Relaxed structures from a DFT study of Al on La's site paired with one La vacancy in Al2La (Fd-3m)

They can include metastable forms and reference structures, such as a clean host or a free molecule. Learned potentials proposed many of the starting structures, and made any amorphous part.

A periodic cell (Al65La30), relaxed in r2SCAN:
95
Lattice="8.1341 8.1341 8.1341 -8.1341 8.1341 8.1341 8.1341 -8.1341 8.1341" pbc="T T T"
Al 0.983 0.957 0.982
Al 2.983 0.958 2.982
Al 0.973 2.986 3.018
Al 4.498 3.764 4.498
Al 3.025 -1.026 5.028
Al 5.057 1 5.056
Al -1.019 3.051 5.087
Al 0.993 5.089 5.131
La 2.09 2.101 5.976
La 6.089 -2.058 6.088
La 6.189 5.944 6.188
Al 5.091 -5.09 7.119
Al 3.045 -3.042 7.104
Al 1.035 -0.994 7.086
Al -0.997 1.045 7.099
Al 7.107 0.954 7.106
Al 5.068 3.023 7.113
Al -5.046 5.107 7.081
Al 3.066 5.089 7.085
Al 1.001 7.135 7.143
La 4.09 0.019 8.107
La 0.017 4.09 8.122
La 4.047 8.116 8.137
La 8.157 -4.081 8.156
Al 1.046 1.047 9.114
Al 3.077 3.07 9.129
Al -3.078 5.087 9.149
Al 5.103 -3.039 9.151
Al 7.163 -1.026 9.179
Al 9.22 0.907 9.218
Al 5.039 5.108 9.162
Al -1.047 7.14 9.168
Al 7.061 7.138 9.159
La 6.271 2.174 10.022
La 9.987 5.904 9.985
La 2.081 -1.993 10.132
La -1.997 2.036 10.173
La 1.999 6.141 10.214
La 6.052 10.172 10.172
La 10.384 -2.269 10.383
Al 3.102 1.051 11.141
Al 7.144 -3.055 11.184
Al 5.127 -0.974 11.151
Al 11.229 0.947 11.228
Al 9.185 2.997 11.226
Al 1.028 3.064 11.168
Al -1.029 5.092 11.178
Al 7.082 5.107 11.221
Al -3.105 7.108 11.158
Al 5.044 7.148 11.211
Al 3.008 9.185 11.235
Al 0.996 11.204 11.21
La 4.057 -4.052 12.207
La 8.177 -0.028 12.213
La 4.074 4.082 12.19
La 12.192 4.06 12.191
La 8.13 8.132 12.171
La -0.026 8.153 12.222
Al 3.078 -0.986 13.177
Al 5.118 1.048 13.173
Al 13.244 0.972 13.243
Al -1.014 3.044 13.224
Al 7.121 3.047 13.2
Al 1.018 5.095 13.235
Al 9.15 5.086 13.19
Al -1.02 11.157 13.202
Al 11.226 -1.03 13.29
Al 3.018 7.16 13.26
Al 5.04 9.182 13.251
La 6.1 -2.001 14.226
La 2.039 2.038 14.185
La 6.093 6.134 14.232
La 10.175 2.036 14.27
La 1.889 10.308 14.404
Al 1.026 -0.997 15.194
Al 15.24 0.983 15.239
Al 5.088 3.051 15.248
Al 7.101 1.046 15.27
Al 3.051 5.079 15.277
Al 1.046 7.108 15.296
Al 5.067 11.181 15.254
La 4.038 -0.002 16.263
La 8.123 4.09 16.284
La 4.08 8.106 16.31
Al 3.019 2.985 17.241
Al 9.115 1.047 17.313
Al 11.169 3.064 17.295
Al 5.132 5.089 17.26
Al 7.144 7.135 17.268
Al 3.093 11.131 17.319
La 5.977 2.102 18.357
Al 7.086 5.089 19.334
Al 5.157 7.104 19.359
La 8.138 8.116 20.314
Al 9.163 5.108 21.306

A periodic cell (Al65La30), relaxed in r2SCAN:
95
Lattice="8.1341 8.1341 8.1341 -8.1341 8.1341 8.1341 8.1341 -8.1341 8.1341" pbc="T T T"
La 4.051 -4.047 4.049
La 0.021 0.021 4.086
Al 3.052 -0.997 5.085
Al -0.997 3.052 5.085
La 2.196 2.196 5.91
Al 7.137 -7.081 7.136
Al 3.048 -3.045 7.121
Al 1.042 -0.98 7.109
Al -0.98 1.043 7.109
Al -3.045 3.049 7.121
Al 5.09 3.082 7.094
Al 3.082 5.09 7.094
La 4.068 0.025 8.117
La 0.025 4.068 8.117
Al 9.141 -7.127 9.139
Al 5.087 -3.044 9.149
Al 1.021 1.021 9.149
Al 3.048 3.048 9.141
Al -3.045 5.087 9.149
Al 7.154 -1.023 9.175
Al 5.061 5.061 9.191
Al 7.137 7.137 9.185
Al -1.023 7.154 9.175
La 2.034 -2.031 10.177
La -2.031 2.035 10.177
La 6.103 2.045 10.167
La 2.045 6.103 10.167
La 10.329 -2.222 10.328
Al 9.103 -5.121 11.146
Al -5.121 9.103 11.146
Al 7.137 -3.047 11.184
Al 5.089 -1.012 11.181
Al 3.025 0.997 11.189
Al 0.996 3.025 11.189
Al 9.13 3.057 11.157
Al -1.012 5.089 11.181
Al 7.116 5.081 11.171
Al -3.047 7.137 11.184
Al 5.081 7.116 11.171
Al 3.057 9.131 11.157
La 4.087 -4.083 12.184
La 8.159 -0.015 12.201
La 4.051 4.051 12.219
La -0.015 8.159 12.2
Al -3.535 12.733 12.731
Al 9.124 -3.025 13.241
Al 3.038 -1.018 13.213
Al 11.216 -1.038 13.223
Al 5.09 1.017 13.219
Al 13.195 1.059 13.193
Al -1.018 3.039 13.213
Al 7.122 3.049 13.222
Al 1.017 5.09 13.219
Al 9.151 5.087 13.222
Al 3.048 7.123 13.222
Al -3.025 9.125 13.241
Al 5.087 9.151 13.222
Al -1.038 11.216 13.223
La 2.015 2.016 14.204
La 10.179 2.035 14.235
La 6.12 6.121 14.222
La 2.034 10.179 14.236
La 6.09 -2.013 14.253
La -2.014 6.09 14.253
Al 13.215 3.039 15.249
Al 3.039 13.215 15.249
Al 1.053 -0.997 15.27
Al 9.163 -1.003 15.264
Al 7.111 1.043 15.286
Al 5.087 3.052 15.269
Al 3.052 5.087 15.269
Al 1.042 7.111 15.286
Al -1.003 9.164 15.263
La 12.35 -0.132 16.135
La -0.132 12.35 16.134
La 4.087 0.021 16.287
La 0.021 4.087 16.287
La 8.119 4.068 16.292
La 4.068 8.119 16.292
Al 3.013 3.013 17.235
Al 9.151 1.021 17.288
Al 11.191 3.025 17.263
Al 5.109 5.109 17.257
Al 7.131 7.131 17.296
Al 1.021 9.151 17.287
Al 3.025 11.191 17.263
La 14.206 2.016 18.282
La 2.016 14.206 18.282
La 5.912 2.196 18.462
Al 9.142 3.048 19.314
Al 7.096 5.09 19.349
Al 5.09 7.096 19.348
Al 3.048 9.143 19.314
La 8.002 8.002 20.483
Al 9.193 5.061 21.327

A periodic cell (Al65La30), relaxed in r2SCAN:
95
Lattice="8.1341 8.1341 8.1341 -8.1341 8.1341 8.1341 8.1341 -8.1341 8.1341" pbc="T T T"
Al 0.993 3.017 3.03
Al 3.039 -1.022 5.054
Al -1.018 3.051 5.079
Al 1.04 5.09 5.106
Al 5.06 1.002 5.154
La 2.107 2.117 6.02
Al 1.02 -0.984 7.06
Al -1.014 1.045 7.083
Al -5.074 5.122 7.096
Al 7.021 0.898 7.188
Al 5.022 2.926 7.236
Al 3.016 5.091 7.168
Al 1.002 7.136 7.158
La -0.003 4.082 8.114
La -4.097 8.12 8.124
La 4.051 8.093 8.105
La 4.047 -0.029 8.156
Al 7.719 4.529 8.402
Al 1.021 1.054 9.114
Al -3.075 5.091 9.148
Al 5.037 5.098 9.13
Al 7.053 7.111 9.098
Al -7.145 9.098 9.114
Al 5.107 -3.076 9.155
Al 7.134 -1.047 9.185
Al 9.19 0.931 9.217
Al 3.042 3.058 9.165
Al -1.049 7.161 9.184
Al 0.994 9.174 9.186
La 2.123 -1.948 10.065
La 6.223 2.109 10.095
La -2.003 2.048 10.164
La 1.994 6.135 10.208
La 6.074 10.153 10.162
La 10.256 -2.121 10.254
La -2.057 10.264 10.298
Al -5.109 9.096 11.147
Al 7.13 -3.065 11.2
Al 5.128 -0.992 11.188
Al 3.078 1.053 11.18
Al 9.188 3.003 11.184
Al 1.022 3.056 11.184
Al -1.023 5.096 11.179
Al 7.105 5.089 11.155
Al -3.085 7.127 11.175
Al 5.046 7.136 11.178
Al 3.001 9.185 11.223
La 8.168 -0.011 12.223
La 4.083 4.079 12.205
La -0.036 8.126 12.248
La 8.121 8.125 12.171
La 4.038 12.204 12.229
Al 11.195 -1.053 13.247
Al 3.067 -0.999 13.176
Al 13.225 0.934 13.224
Al 5.105 1.044 13.202
Al -1.017 3.024 13.219
Al 7.13 3.05 13.199
Al 1.027 5.092 13.228
Al 9.151 5.072 13.184
Al 5.022 9.182 13.24
Al 3.007 7.183 13.253
La -2.141 13.819 14.01
La 6.096 -2.008 14.244
La 2.028 2.039 14.214
La -2.025 6.044 14.225
La 6.097 6.127 14.193
La 10.175 2.02 14.272
La 1.698 10.419 14.414
Al 15.227 0.94 15.225
Al 13.226 3.018 15.247
Al 11.19 5.063 15.219
Al 0.937 15.123 15.211
Al 7.095 1.037 15.295
Al 5.085 3.048 15.281
Al 3.059 5.09 15.267
Al 1.027 7.13 15.291
Al 5.024 11.183 15.25
La 0.012 4.044 16.269
La 8.125 4.079 16.251
La 4.047 8.147 16.277
Al 7.15 7.157 17.236
Al 3.051 3.014 17.259
Al 11.18 3.056 17.293
Al 5.107 5.098 17.307
Al 3.06 11.147 17.305
La 1.953 14.127 18.207
Al 7.261 5.171 19.178
Al 9.172 3.152 19.294
Al 5.119 7.117 19.279
Al 3.084 9.099 19.337
Al 3.664 3.662 19.906
La 8.111 8.1 20.334
La 4.063 12.178 20.321
Al 9.203 5.186 21.188

A periodic cell (Al65La30), relaxed in r2SCAN:
95
Lattice="8.1341 8.1341 8.1341 -8.1341 8.1341 8.1341 8.1341 -8.1341 8.1341" pbc="T T T"
Al 0.982 0.962 0.991
Al 1.01 3.025 3.027
La 0.028 0.024 4.048
La -4.066 4.08 4.079
Al 3.046 -1 5.043
Al -0.961 3.054 5.079
La 2.39 2.309 5.904
La 6.099 -2.102 6.101
La 6.045 5.865 6.155
Al 3.044 -3.03 7.109
Al 1.07 -0.947 7.078
Al -0.949 1.053 7.088
Al -5.084 5.087 7.104
Al 2.965 5.218 7.263
La 8.144 -4.102 8.145
La 4.111 0.003 8.088
La 0.024 4.074 8.099
La 4.066 8.13 8.134
Al 1.079 1.06 9.097
Al 3.052 3.167 9.147
Al -3.062 5.065 9.138
Al -1.062 7.144 9.143
Al 7.091 7.052 9.139
Al 5.091 -3.03 9.156
Al 7.157 -1 9.154
Al 4.937 5.218 9.235
La 6.296 2.309 9.81
La 2.066 -1.995 10.134
La 10.085 5.998 10.096
La 10.238 -2.136 10.249
La -1.987 2.015 10.168
La -2.139 10.234 10.24
La 1.944 6.196 10.256
Al 5.122 -0.947 11.13
Al 3.103 1.06 11.121
Al -3.064 7.086 11.147
Al -5.114 9.071 11.117
Al 7.13 -3.031 11.181
Al 11.209 0.962 11.217
Al 9.173 3.025 11.19
Al 1.041 3.06 11.159
Al -1.035 5.056 11.172
Al 7.103 5.142 11.215
Al 5.053 7.157 11.227
Al 3.046 9.199 11.223
La 8.152 0.024 12.172
La 12.189 4.032 12.19
La 4.101 4.074 12.176
La 0.028 8.106 12.172
Al 5.112 1.053 13.149
Al 9.119 -2.992 13.231
Al 11.195 -1.083 13.243
Al 3.057 -0.997 13.174
Al -1.015 3.02 13.215
Al 7.121 3.054 13.161
Al 1.027 5.056 13.235
Al 9.153 5.103 13.204
Al -2.943 9.02 13.157
Al 5.083 9.184 13.245
Al -0.988 11.077 13.188
Al 3.056 7.144 13.262
La 6.075 -2.003 14.222
La 2.032 2.015 14.187
La 10.17 2.054 14.26
La 6.112 6.131 14.259
La 1.96 10.234 14.339
Al -0.957 9.02 15.143
Al 13.219 3.032 15.25
Al 9.107 -0.977 15.281
Al 7.089 1.05 15.251
Al 5.077 3.047 15.251
Al 3.062 5.065 15.262
Al 1.053 7.087 15.264
Al 5.083 11.182 15.257
Al 0.364 12.614 15.887
La 4.039 0 16.253
La 8.121 4.08 16.266
La 4.081 8.134 16.296
Al 9.111 1.065 17.289
Al 3.027 3.01 17.291
Al 11.176 3.069 17.292
Al 5.096 5.087 17.284
Al 7.161 7.137 17.277
Al 1.083 9.071 17.314
Al 3.043 11.144 17.307
La 14.208 2.054 18.298
Al 9.142 3.069 19.326
Al 7.149 5.089 19.326
Al 5.126 7.106 19.349
Al 4.447 4.481 19.971
La 8.144 8.117 20.325
Al 9.142 5.089 21.319
Al 5.099 9.081 21.363
Al 9.12 7.106 23.343
Al 7.105 9.081 23.369

A periodic cell (Al65La30), relaxed in r2SCAN:
95
Lattice="8.1341 8.1341 8.1341 -8.1341 8.1341 8.1341 8.1341 -8.1341 8.1341" pbc="T T T"
Al 0.979 0.956 0.989
La 0 0.009 4.044
Al 3.027 -1.022 5.064
Al -1.015 3.048 5.077
Al 5.075 0.923 5.168
La 2.237 2.237 5.885
La 6.098 -2.102 6.098
Al 1.018 -0.97 7.064
Al -1.003 1.054 7.078
Al -5.069 5.122 7.099
Al 7.021 0.877 7.192
Al 5.092 2.948 7.222
Al 3.044 5.113 7.176
Al 0.994 7.127 7.159
La 8.14 -4.11 8.14
La 4.034 -0.017 8.149
La 0.015 4.071 8.103
La -4.106 8.139 8.143
La 4.039 8.104 8.119
Al 7.713 4.464 8.509
Al 1.023 1.058 9.098
Al 3.052 3.061 9.144
Al -3.073 5.086 9.148
Al 7.062 7.101 9.124
Al 5.084 -3.073 9.158
Al 7.116 -1.054 9.186
Al 9.169 0.936 9.216
Al 5.034 5.098 9.167
Al -1.056 7.152 9.185
Al 0.981 9.173 9.194
La 2.083 -1.962 10.086
La 6.194 2.079 10.121
La 10.212 -2.123 10.238
La -2.014 2.036 10.157
La 1.988 6.13 10.214
La 6.054 10.147 10.16
La -2.091 10.261 10.359
Al 9.1 -5.117 11.14
Al -5.124 9.067 11.129
Al 7.108 -3.061 11.192
Al 5.107 -0.998 11.184
Al 3.065 1.05 11.178
Al 1.017 3.049 11.176
Al 9.162 3.01 11.172
Al -1.033 5.081 11.175
Al 7.088 5.092 11.195
Al -3.089 7.108 11.172
Al 5.041 7.134 11.194
Al 2.991 9.186 11.237
La 8.162 -0.003 12.227
La 12.178 4.032 12.189
La 4.066 4.071 12.217
La -0.029 8.102 12.245
La 4.029 12.205 12.231
Al 9.112 -3.016 13.23
Al 11.226 -1.129 13.23
Al 3.066 -0.992 13.183
Al 13.218 0.939 13.226
Al 5.095 1.042 13.216
Al -1.028 3.017 13.215
Al 7.115 3.052 13.221
Al 1.016 5.082 13.231
Al 9.136 5.074 13.206
Al 5.022 9.186 13.242
Al 3.001 7.175 13.256
La 6.097 -2.006 14.245
La 2.025 2.045 14.212
La 6.081 6.134 14.222
La -2.02 13.959 14.174
La 10.163 2.018 14.275
La 1.689 10.422 14.419
Al 15.228 0.938 15.233
Al 13.207 3.016 15.247
Al 11.167 5.064 15.229
Al 5.029 11.185 15.249
Al 0.984 15.168 15.222
Al 7.088 1.037 15.307
Al 5.072 3.05 15.301
Al 3.047 5.09 15.276
Al 1.015 7.122 15.294
La 8.112 4.072 16.277
La 4.022 8.171 16.263
Al 5.092 5.123 17.247
Al 11.157 3.056 17.303
Al 7.128 7.142 17.254
Al 3.052 11.154 17.306
Al 3.055 3.027 17.353
La 1.949 14.121 18.213
Al 9.155 3.141 19.316
Al 7.163 5.118 19.278
Al 5.107 7.143 19.286
Al 3.076 9.093 19.337
Al 4.444 4.525 19.891
La 8.126 8.106 20.336
Al 9.212 5.19 21.212

A periodic cell (Al65La30), relaxed in r2SCAN:
95
Lattice="8.1341 8.1341 8.1341 -8.1341 8.1341 8.1341 8.1341 -8.1341 8.1341" pbc="T T T"
La -0.001 0.018 4.031
Al 3.039 -1.012 5.067
Al 5.065 0.931 5.146
Al -1.008 3.065 5.069
La 2.212 2.227 5.883
Al 1.034 -0.964 7.071
Al 7.054 0.931 7.135
Al -0.987 1.06 7.08
Al -5.054 5.119 7.095
Al 1.007 7.132 7.143
Al 5.014 2.946 7.186
Al 3.042 5.12 7.164
La 4.055 0.001 8.144
La 0.012 4.075 8.102
La 4.077 8.094 8.123
Al 1.035 1.055 9.109
Al 3.059 3.058 9.14
Al -3.07 5.089 9.136
Al 7.105 7.011 9.094
Al -7.138 9.102 9.116
Al 5.099 -3.053 9.152
Al 7.133 -1.013 9.16
Al 5.036 5.12 9.158
Al -1.041 7.154 9.17
Al 0.993 9.176 9.178
La 6.317 2.227 9.988
La 2.083 -1.974 10.117
La 10.103 6.023 10.11
La 10.224 -2.111 10.23
La -2.006 2.04 10.152
La 1.992 6.131 10.208
La -2.075 10.264 10.341
Al 9.112 -5.101 11.133
Al -5.111 9.087 11.129
Al 7.118 -3.039 11.18
Al 5.128 -0.964 11.166
Al 3.091 1.055 11.164
Al 1.03 3.043 11.17
Al 9.201 3.033 11.221
Al -1.023 5.076 11.168
Al 7.106 5.134 11.218
Al -3.077 7.117 11.166
Al 5.056 7.133 11.192
Al 3.022 9.176 11.206
La 4.056 -4.053 12.206
La 8.169 0.018 12.2
La 4.097 4.075 12.187
La -0.018 8.086 12.218
Al 9.115 -3 13.228
Al 11.24 -1.123 13.228
Al 3.069 -0.993 13.191
Al 5.12 1.06 13.187
Al -1.013 3.016 13.213
Al 7.13 3.065 13.207
Al 1.031 5.076 13.223
Al 9.154 5.094 13.216
Al 3.029 7.154 13.24
Al 5.046 9.182 13.227
La 6.1 -1.991 14.241
La 2.047 2.04 14.205
La -2.023 6.049 14.223
La 6.092 6.143 14.234
La -2.002 13.913 14.202
La 10.182 2.026 14.261
La 1.859 10.264 14.274
Al 1.04 -0.995 15.214
Al 13.225 3.023 15.243
Al 11.182 5.081 15.235
Al 5.046 11.193 15.244
Al 7.107 1.048 15.288
Al 5.089 3.059 15.288
Al 3.063 5.088 15.269
Al 1.034 7.117 15.276
Al 0.436 12.651 15.889
La 4.065 0.033 16.282
La 0.015 4.04 16.27
La 8.128 4.081 16.278
La 4.051 8.167 16.268
Al 3.063 3.039 17.342
Al 11.174 3.063 17.293
Al 5.104 5.119 17.254
Al 7.143 7.141 17.265
Al 1.07 9.087 17.31
Al 2.991 11.174 17.27
La 14.206 2.026 18.286
Al 9.17 3.127 19.297
Al 7.167 5.109 19.287
Al 5.12 7.14 19.293
Al 3.084 9.102 19.337
Al 4.445 4.517 19.898
La 8.134 8.096 20.334
La 4.064 12.175 20.318
Al 9.181 5.108 21.3
Al 5.101 9.077 21.357
Al 7.111 9.077 23.367
